Relaxed point defects in Lu2Ge2O7 (Fd-3m)

Each is one defect in a periodic cell, named by the atoms that it adds and removes. Nearby atoms may have rearranged, and its site needn't be the most stable one. Unless it was free, the lattice is the bulk crystal's, which may come from another functional.

One interstitial Cu atom (CuGe16Lu16O56, charge +1), loosely relaxed in r2SCAN:
89
Lattice="0 9.8147 0 -9.8147 0 0 0 0 9.8147" pbc="T T T"
Ge -0.002 0.007 0.006
Ge -4.902 4.907 0.005
Lu -0.008 4.901 0.014
O -6.129 3.659 0.758
O -1.249 8.592 0.756
O -6.628 1.197 1.196
O -3.692 1.214 1.215
O -0.733 1.237 1.246
O -8.556 3.234 1.224
O -3.667 4.173 1.238
O -8.593 6.13 1.23
O -5.693 6.122 1.229
O -1.675 6.166 1.223
O -3.712 8.092 1.194
O -8.6 9.03 1.229
O -1.171 3.736 1.729
O -6.142 8.581 1.672
Cu -2.554 2.342 2.355
Lu -5.12 2.381 2.38
Lu -2.526 9.594 2.373
Ge -9.725 2.457 2.457
Lu -7.361 4.935 2.473
Ge -2.452 4.995 2.455
Ge -4.939 7.349 2.453
Lu -9.787 7.36 2.475
Ge -7.372 9.784 2.453
O -8.555 1.226 3.234
O -3.683 6.166 3.231
O -6.127 0.758 3.657
O -1.166 1.735 3.743
O -9.012 3.694 3.691
O -6.135 3.68 3.68
O -3.178 3.739 3.737
O -1.216 5.71 3.69
O -6.141 6.587 3.684
O -8.135 8.582 3.685
O -4.148 8.594 3.657
O -1.228 8.588 3.679
O -8.583 6.14 4.143
O -3.667 1.243 4.175
Ge -4.9 0.007 4.905
Lu -0.009 0.017 4.898
Lu -7.361 2.475 4.934
Ge -9.809 4.914 4.913
Lu -4.893 4.901 4.898
Ge -7.359 7.364 4.917
Lu -2.434 7.364 4.935
Ge -2.452 2.458 4.999
O -1.217 3.695 5.711
O -6.129 8.592 5.668
O -8.593 1.23 6.129
O -5.693 1.23 6.123
O -8.584 4.144 6.139
O -6.588 6.139 6.137
O -3.678 6.131 6.128
O -0.764 6.141 6.138
O -8.584 8.136 6.137
O -3.678 9.032 6.123
O -1.674 1.227 6.169
O -3.684 3.236 6.167
O -6.141 3.686 6.586
O -1.222 8.584 6.587
Ge -4.94 2.454 7.349
Lu -4.923 7.344 7.342
Lu -7.379 9.799 7.342
Lu -9.788 2.473 7.363
Ge -7.36 4.918 7.363
Lu -2.433 4.937 7.359
Ge -9.805 7.365 7.362
Ge -2.454 9.785 7.351
O -3.711 1.199 8.095
O -8.585 6.138 8.133
O -1.25 0.76 8.596
O -6.143 1.672 8.58
O -8.136 3.686 8.581
O -4.152 3.66 8.593
O -1.229 3.682 8.587
O -6.131 5.67 8.591
O -1.223 6.587 8.58
O -9.054 8.594 8.591
O -6.148 8.575 8.574
O -3.236 8.581 8.579
O -8.6 1.23 9.03
O -3.679 6.123 9.028
Lu -2.532 2.388 9.603
Ge -7.373 2.454 9.783
Lu -7.381 7.344 9.799
Ge -2.454 7.348 9.781
Lu -4.934 9.791 9.788

One interstitial Cu atom (CuGe16Lu16O56, charge +3, atomic moments summing to 1.9 μB), loosely relaxed in r2SCAN:
89
Lattice="0 9.8147 0 -9.8147 0 0 0 0 9.8147" pbc="T T T"
Ge -7.369 2.445 0.004
O -1.222 8.593 0.75
O -6.046 3.767 0.779
O -3.619 4.242 1.116
O -5.572 6.194 1.116
O -3.675 1.223 1.212
O -0.771 1.215 1.204
O -8.592 6.139 1.213
O -1.673 6.149 1.222
O -3.665 8.141 1.222
O -8.599 9.043 1.204
O -6.603 1.245 1.252
O -8.569 3.211 1.252
O -1.201 3.67 1.64
O -6.144 8.613 1.639
Cu -5.039 4.775 2.281
Ge -0.022 2.407 2.44
Ge -2.337 4.888 2.443
Lu -0.025 7.404 2.409
Ge -4.926 7.477 2.443
Ge -7.407 9.792 2.44
Lu -2.411 9.79 2.408
Lu -4.965 2.112 2.588
Lu -7.702 4.849 2.588
O -3.803 6.011 3.116
O -8.595 1.219 3.222
O -3.246 3.634 3.576
O -6.121 3.693 3.596
O -6.18 6.568 3.577
O -6.167 0.684 3.709
O -1.254 1.661 3.655
O -9.129 3.647 3.709
O -1.275 5.696 3.706
O -4.118 8.539 3.706
O -8.153 8.559 3.655
O -1.237 8.578 3.677
O -3.698 1.166 4.15
O -8.648 6.115 4.15
Lu -7.382 2.432 4.922
Ge -2.469 2.429 4.881
Ge -0.056 4.899 4.944
Ge -7.385 7.345 4.881
Ge -4.915 9.758 4.944
Lu -0.007 9.807 4.894
Lu -2.413 7.401 4.983
Lu -4.971 4.843 5.075
O -1.279 3.678 5.662
O -6.136 8.535 5.662
O -8.593 1.222 6.119
O -5.704 1.192 6.134
O -1.692 1.224 6.118
O -3.729 3.192 6.069
O -8.622 4.11 6.134
O -6.621 6.084 6.069
O -3.688 6.125 6.103
O -0.786 6.132 6.146
O -8.59 8.122 6.118
O -3.682 9.028 6.146
O -6.167 3.646 6.59
O -1.231 8.583 6.583
Ge -2.447 0.003 7.35
Ge -4.916 2.412 7.334
Ge -7.402 4.898 7.334
Lu -2.418 4.915 7.327
Ge -9.811 7.366 7.349
Lu -4.898 7.395 7.326
Lu -0.018 2.431 7.351
Lu -7.384 9.796 7.351
O -3.677 1.224 8.11
O -8.589 6.137 8.109
O -4.106 3.668 8.507
O -6.146 5.708 8.507
O -1.224 0.771 8.571
O -6.116 1.705 8.616
O -8.109 3.698 8.616
O -1.228 3.676 8.571
O -1.212 6.597 8.583
O -9.043 8.59 8.571
O -6.138 8.585 8.57
O -3.218 8.602 8.583
O -8.584 1.23 9.038
O -3.655 6.159 8.952
Ge -4.884 4.93 9.57
Ge -9.812 0.002 9.788
Lu -4.882 0.001 9.752
Lu -2.425 2.401 9.765
Lu -9.813 4.932 9.752
Lu -7.413 7.387 9.766
Ge -2.442 7.372 9.791

One interstitial Cu atom (CuGe16Lu16O56, charge -1), loosely relaxed in r2SCAN:
89
Lattice="0 9.8147 0 -9.8147 0 0 0 0 9.8147" pbc="T T T"
O -6.211 3.602 0.772
O -1.261 8.553 0.776
O -1.787 6.036 1.135
O -3.778 8.027 1.135
O -3.716 1.071 1.173
O -6.663 1.192 1.197
O -0.795 1.204 1.217
O -8.623 3.151 1.196
O -8.745 6.097 1.173
O -8.609 9.018 1.217
O -3.444 3.606 1.53
O -6.21 6.371 1.533
O -1.049 3.754 1.717
O -6.06 8.765 1.717
Cu -4.888 4.929 2.182
Lu -2.442 0.023 2.45
Lu -5.033 2.269 2.355
Ge -0.003 2.418 2.448
Lu -7.546 4.78 2.354
Lu -9.791 7.373 2.449
Ge -7.395 9.811 2.448
Ge -2.35 4.83 2.486
Ge -4.984 7.465 2.487
O -8.622 1.192 3.227
O -3.625 6.189 3.166
O -6.113 3.702 3.604
O -1.139 5.729 3.645
O -4.083 8.675 3.645
O -6.187 0.783 3.707
O -1.258 1.685 3.656
O -9.031 3.626 3.707
O -8.129 8.556 3.656
O -1.21 8.603 3.672
O -3.08 3.898 3.936
O -5.914 6.735 3.938
O -3.709 1.308 4.113
O -8.505 6.104 4.113
Ge -4.908 0.04 4.902
Lu -7.33 2.484 4.92
Ge -2.439 2.48 4.921
Ge -9.773 4.905 4.902
Lu -4.921 4.893 4.948
Ge -7.334 7.375 4.921
Lu -2.463 7.351 4.854
Lu -0.001 9.813 4.922
O -1.139 3.644 5.702
O -6.17 8.675 5.703
O -8.572 1.242 6.112
O -1.677 1.208 6.106
O -5.668 1.27 6.117
O -8.544 4.146 6.117
O -3.67 6.143 6.067
O -0.756 6.13 6.104
O -8.606 8.137 6.106
O -3.684 9.057 6.105
O -3.654 3.208 6.174
O -6.606 6.16 6.173
O -6.113 3.701 6.6
O -1.242 8.572 6.567
Lu -2.441 4.897 7.292
Lu -4.916 7.372 7.291
Ge -0.004 7.36 7.341
Ge -2.453 9.811 7.341
Lu -7.368 0.006 7.36
Lu -9.808 2.448 7.361
Ge -4.893 2.449 7.37
Ge -7.365 4.921 7.37
O -3.683 1.211 8.108
O -8.603 6.13 8.108
O -1.217 0.75 8.557
O -6.147 1.656 8.557
O -4.09 3.648 8.577
O -1.282 3.628 8.561
O -8.157 3.667 8.557
O -6.166 5.724 8.577
O -1.166 6.599 8.591
O -6.185 8.532 8.561
O -9.064 8.597 8.557
O -3.216 8.648 8.591
O -3.58 6.233 8.694
O -8.607 1.207 9.026
Ge -4.799 5.014 9.689
Ge -7.381 2.432 9.785
Lu -2.513 2.389 9.794
Lu -0.087 4.89 9.764
Lu -7.425 7.3 9.795
Ge -2.482 7.332 9.758
Lu -4.923 9.729 9.765
Ge -0.024 9.789 9.797

One interstitial Cu atom (CuGe16Lu16O56, atomic moments summing to 0.9 μB), loosely relaxed in r2SCAN:
89
Lattice="0 9.8147 0 -9.8147 0 0 0 0 9.8147" pbc="T T T"
O -6.169 3.645 0.701
O -1.251 8.563 0.771
O -3.692 1.123 1.197
O -6.624 1.237 1.228
O -0.776 1.209 1.222
O -8.577 3.19 1.228
O -8.692 6.122 1.197
O -1.736 6.08 1.191
O -3.734 8.078 1.191
O -8.605 9.038 1.222
O -3.479 3.772 1.371
O -6.042 6.335 1.371
O -1.082 3.712 1.699
O -6.102 8.732 1.699
Cu -4.804 5.01 2.065
Lu -4.956 2.311 2.427
Lu -7.503 4.858 2.426
Lu -0.01 7.377 2.441
Lu -2.437 9.805 2.441
Ge -7.389 0.015 2.453
Ge -9.799 2.425 2.453
Ge -2.325 4.837 2.489
Ge -4.977 7.489 2.489
O -8.603 1.211 3.238
O -3.638 6.176 3.214
O -6.115 3.699 3.613
O -6.164 0.777 3.702
O -1.241 1.677 3.663
O -9.036 3.65 3.702
O -1.168 5.7 3.672
O -8.136 8.573 3.663
O -4.114 8.646 3.672
O -1.226 8.588 3.685
O -3.147 3.779 3.811
O -6.034 6.667 3.811
O -3.695 1.262 4.126
O -8.552 6.119 4.125
Ge -4.911 0.021 4.913
Lu -7.343 2.471 4.902
Ge -2.441 2.458 4.916
Ge -9.793 4.903 4.913
Ge -7.356 7.373 4.916
Lu -2.46 7.353 4.89
Lu -0.006 9.808 4.918
Lu -4.928 4.886 4.955
O -1.188 3.662 5.692
O -6.152 8.626 5.692
O -8.576 1.237 6.113
O -5.682 1.24 6.121
O -1.681 1.209 6.12
O -3.673 3.203 6.142
O -8.574 4.131 6.12
O -6.61 6.141 6.142
O -3.681 6.132 6.11
O -0.767 6.128 6.121
O -8.605 8.133 6.12
O -3.686 9.047 6.122
O -6.13 3.684 6.591
O -1.243 8.571 6.576
Ge -4.902 2.427 7.345
Ge -7.387 4.912 7.345
Lu -2.435 4.901 7.327
Lu -4.913 7.379 7.327
Lu -0.003 2.439 7.356
Ge -0.012 7.36 7.352
Lu -7.375 9.811 7.355
Ge -2.454 9.802 7.352
O -3.682 1.207 8.114
O -8.607 6.132 8.113
O -4.103 3.642 8.542
O -6.172 5.711 8.542
O -1.221 0.749 8.568
O -6.144 1.657 8.561
O -1.256 3.644 8.574
O -8.157 3.67 8.561
O -1.205 6.586 8.59
O -9.065 8.592 8.568
O -6.171 8.558 8.574
O -3.228 8.609 8.59
O -3.641 6.173 8.858
O -8.601 1.213 9.036
Ge -4.916 4.899 9.618
Ge -7.377 2.437 9.79
Lu -2.465 2.389 9.796
Lu -0.038 4.892 9.778
Lu -7.426 7.347 9.797
Ge -2.479 7.335 9.789
Lu -4.923 9.776 9.778
Ge -0.017 9.797 9.802

One interstitial Cu atom (CuGe16Lu16O56, charge +2, atomic moments summing to 1 μB), loosely relaxed in r2SCAN:
89
Lattice="0 9.8147 0 -9.8147 0 0 0 0 9.8147" pbc="T T T"
Ge -0.032 0.008 0.012
Lu 0 4.92 0.002
O -6.089 3.643 0.743
O -1.276 8.618 0.773
O -6.593 1.201 1.196
O -3.625 1.233 1.235
O -8.517 3.247 1.234
O -3.615 4.147 1.155
O -8.595 6.138 1.238
O -5.698 6.1 1.226
O -1.679 6.189 1.229
O -3.736 8.061 1.204
O -0.787 1.3 1.339
O -8.631 9.074 1.251
O -6.153 8.562 1.67
O -1.107 3.784 1.753
Cu -2.262 2.276 2.296
Lu -5.055 2.421 2.399
Ge -2.449 4.994 2.422
Lu -2.608 9.499 2.421
Ge -9.619 2.494 2.501
Lu -7.35 4.938 2.467
Ge -4.963 7.305 2.455
Lu -9.783 7.373 2.48
Ge -7.349 9.789 2.453
O -3.729 6.065 3.236
O -8.504 1.238 3.251
O -3.127 3.515 3.517
O -6.076 0.749 3.636
O -8.963 3.727 3.715
O -6.118 3.683 3.679
O -1.252 5.696 3.703
O -6.172 6.58 3.687
O -4.167 8.514 3.68
O -8.136 8.601 3.69
O -1.235 8.585 3.698
O -1.088 1.771 3.806
O -3.598 1.15 4.155
O -8.613 6.164 4.152
Lu -0.001 0.01 4.916
Lu -7.344 2.466 4.935
Ge -0.008 4.924 4.922
Ge -7.38 7.379 4.92
Ge -4.897 9.797 4.905
Ge -2.444 2.425 4.999
Lu -4.997 4.957 4.952
Lu -2.43 7.341 4.957
O -1.256 3.716 5.7
O -6.142 8.592 5.677
O -8.592 1.241 6.14
O -5.694 1.229 6.096
O -3.727 3.238 6.068
O -6.61 6.137 6.134
O -3.701 6.135 6.131
O -0.771 6.153 6.145
O -3.684 9.023 6.133
O -1.675 1.237 6.202
O -8.613 4.152 6.159
O -8.592 8.145 6.15
O -6.171 3.69 6.578
O -1.23 8.59 6.596
Ge -4.963 2.456 7.304
Lu -2.43 4.957 7.336
Lu -7.388 9.8 7.348
Lu -9.787 2.483 7.373
Ge -7.382 4.922 7.374
Ge -9.814 7.377 7.373
Lu -4.921 7.362 7.356
Ge -2.462 9.783 7.358
O -3.738 1.207 8.065
O -8.596 6.15 8.14
O -4.174 3.682 8.516
O -1.282 0.774 8.634
O -6.157 1.671 8.559
O -8.138 3.691 8.595
O -1.24 3.699 8.585
O -6.146 5.681 8.588
O -1.233 6.597 8.581
O -9.067 8.606 8.603
O -6.152 8.587 8.588
O -3.25 8.596 8.596
O -3.685 6.131 9.02
O -8.637 1.253 9.072
Lu -2.617 2.434 9.507
Ge -7.356 2.453 9.785
Ge -4.906 4.911 9.794
Lu -7.391 7.349 9.804
Ge -2.462 7.352 9.779
Lu -4.946 9.802 9.797
